Relaxed structures from a DFT study of these cases:
- tetrakis(dimethylamido)titanium adsorbed on a full inhibitor layer of acetylacetone (enol) (bound by Hacac + NH2* → C5H7O2* + NH3; 3.4 per nm²) on amorphous Si3N4 with 4.3 NH2 and 4.3 NH per nm²
- the reaction [C5H7O2]* + Ti(NMe2)4 → NMe2* + [C5H7O2]Ti(NMe2)3 (Ti(NMe2)4 = tetrakis(dimethylamido)titanium) at a full inhibitor layer of acetylacetone (enol) (bound by Hacac + NH2* → C5H7O2* + NH3; 3.4 per nm²) on amorphous Si3N4 with 4.3 NH2 and 4.3 NH per nm²
- the reaction N-H* + Ti(NMe2)4 → N-Ti(NMe2)3* + HNMe2 (Ti(NMe2)4 = tetrakis(dimethylamido)titanium) at a full inhibitor layer of acetylacetone (enol) (bound by Hacac + NH2* → C5H7O2* + NH3; 3.4 per nm²) on amorphous Si3N4 with 4.3 NH2 and 4.3 NH per nm²
- tetrakis(dimethylamido)titanium adsorbed on a full inhibitor layer of acetylacetone (enol) (bound by Hacac + NH2* → C5H7O2* + NH3; 3.4 per nm²), less one molecule per cell, on amorphous Si3N4 with 4.3 NH2 and 4.3 NH per nm²
- the reaction N-H* + Ti(NMe2)4 → N-Ti(NMe2)3* + HNMe2 (Ti(NMe2)4 = tetrakis(dimethylamido)titanium) at a full inhibitor layer of acetylacetone (enol) (bound by Hacac + NH2* → C5H7O2* + NH3; 3.4 per nm²), less one molecule per cell, on amorphous Si3N4 with 4.3 NH2 and 4.3 NH per nm²
- the reaction [C5H7O2]* + Ti(NMe2)4 → NMe2* + [C5H7O2]Ti(NMe2)3 (Ti(NMe2)4 = tetrakis(dimethylamido)titanium) at a full inhibitor layer of acetylacetone (enol) (bound by Hacac + NH2* → C5H7O2* + NH3; 3.4 per nm²), less one molecule per cell, on amorphous Si3N4 with 4.3 NH2 and 4.3 NH per nm²

They can include metastable forms and reference structures, such as a clean host or a free molecule. Learned potentials proposed many of the starting structures, and made any amorphous part.

A slab (C21H60N46O6Si31Ti), relaxed in r2SCAN+rVV10 with the first 39 atoms held:
165
Lattice="10.7284 0 0 0.5929 10.8538 0 0 0 30" pbc="T T F"
H 2.188 4.547 6
H 5.754 2.33 6.18
H 10.494 4.261 6.169
H 3.997 7.335 6.398
H 6.981 8.052 6.417
H 3.483 2.948 6.589
H 6.258 10.457 6.727
H 5.228 4.859 6.786
Si 1.007 4.577 6.898
H 1.956 8.568 7.009
H 10.335 1.802 7.178
N 3.734 6.919 7.282
Si 5.192 1.868 7.478
N 3.711 2.662 7.536
N 8.811 6.255 7.483
H 2.967 10.382 7.474
N 5.474 0.144 7.553
H 8.732 0.884 7.606
H 11.187 8.916 7.608
N 0.959 6.191 7.706
Si 7.428 7.49 7.714
N 8.138 0.096 7.828
Si 4.791 5.75 7.882
Si 2.231 7.385 7.867
N 10.335 8.554 8.019
N 1.193 3.546 8.275
Si 10.277 6.88 8.401
N 3.258 10.443 8.433
Si 10.619 2.415 8.501
N 6.178 6.616 8.522
Si 6.697 0.455 8.707
N 6.376 2.136 8.839
Si 2.889 3.427 8.774
Si 9.291 9.658 8.783
Si 8.696 4.95 8.914
N 7.897 8.588 8.904
N 9.094 3.269 8.985
N 3.942 4.813 9.137
N 2.371 7.853 9.543
Si 2.265 0.801 9.618
N 0.546 1.153 9.562
Si 3.487 9.261 9.63
N 9.78 5.967 9.786
Si 7.505 3.02 9.856
N 7.275 4.735 9.898
N 3.052 2.285 10.033
N 4.988 8.635 10.006
Si 6.645 8.918 10.035
Si 6.427 6.193 10.216
N 7.092 10.533 10.336
N 9.638 10.573 10.303
Si 3.937 5.078 10.827
N 3.444 10.565 10.794
Si 10.528 0.29 10.893
Si 1.97 7.056 11.082
N 7.032 7.587 11.098
N 5.012 6.28 11.235
N 2.313 5.328 11.293
Si 10.016 5.76 11.446
N 7.802 2.455 11.483
N 0.985 9.691 11.542
Si 8.416 10.385 11.494
N 4.631 3.783 11.638
Si 4.709 7.944 11.608
Si 3.642 2.443 11.666
N 11.106 7.06 11.682
N 10.515 4.121 11.798
N 3.039 7.98 12.113
N 4.738 1.262 12.249
Si 4.394 10.691 12.245
N 10.498 1.354 12.298
Si 9.443 2.776 12.325
Si 1.422 4.245 12.339
Si 10.647 8.584 12.333
N 8.971 8.891 12.294
H 5.073 4.013 12.525
N 8.722 6.066 12.543
Si 7.936 7.557 12.517
Si 6.449 1.798 12.613
N 5.27 9.256 12.62
N 2.199 2.712 12.678
Si 2.145 9.348 12.793
N 7.368 0.385 12.91
Si 1.264 1.339 13.28
H 8.686 5.448 13.348
N 2.945 10.806 13.285
H 3.772 6.171 13.572
H 5.182 9.008 13.612
H 7.765 10.624 13.689
H 7.003 3.572 13.834
O 1.224 5.047 13.814
N 0.858 8.765 13.776
N 6.263 2.869 13.929
N 9.132 3.279 13.927
O 7.065 7.699 13.959
H 3.765 4.501 14.162
H 9.781 3.931 14.357
C 3.501 5.532 14.412
H 0.98 8.041 14.471
H 8.719 2.686 14.637
C 2.047 5.619 14.679
H 4.043 1.358 14.764
H 9.275 9.282 14.792
O 0.752 1.343 14.877
H 9.443 7.55 15.021
C 7.44 8.235 15.127
O 4.413 8.233 15.181
H 5.314 10.658 15.237
H 4.072 5.845 15.276
H 2.636 3.145 15.381
C 8.893 8.429 15.357
C 4.216 0.7 15.619
H 7.434 4.931 15.63
H 6.067 6.055 15.647
H 9.166 0.782 15.71
H 1.028 3.775 15.713
O 10.025 5.47 15.721
H 11.246 9.999 15.705
C 1.56 6.168 15.834
H 7.479 0.269 15.887
Ti 6.167 2.666 15.925
H 3.237 0.392 15.994
C 1.209 1.747 16.082
C 1.795 3.099 16.075
C 6.564 8.54 16.127
H 2.097 9.417 16.092
C 5.129 8.38 16.176
C 6.628 5.339 16.255
C 8.289 0.826 16.371
C 10.961 5.963 16.362
H 9.099 8.599 16.411
H 2.293 6.621 16.486
C 1.112 9.616 16.528
N 4.989 1.39 16.626
N 7.864 2.184 16.65
N 5.785 4.288 16.773
H 0.693 8.688 16.907
H 9.726 3.104 17.049
H 2.131 3.41 17.061
H 7.129 5.888 17.064
H 7.036 8.845 17.051
H 8.544 0.292 17.3
C 1.076 1.099 17.266
C 8.762 2.895 17.531
H 4.122 5.383 17.473
C 4.491 8.415 17.545
H 3.769 7.603 17.628
C 1.238 10.614 17.622
H 3.927 9.344 17.658
H 8.324 3.85 17.823
C 4.894 4.684 17.829
C 10.759 6.262 17.83
C 5.031 0.792 17.936
H 6.094 10.653 17.929
H 9.74 6.611 17.999
H 1.389 1.68 18.127
H 4.386 3.81 18.238
H 0.746 6.974 18.241
H 4.019 0.678 18.349
H 8.97 2.307 18.436
H 10.869 5.317 18.373
H 5.21 8.345 18.36
H 5.607 1.424 18.614
H 5.438 5.186 18.643
O 1.062 10.312 18.799
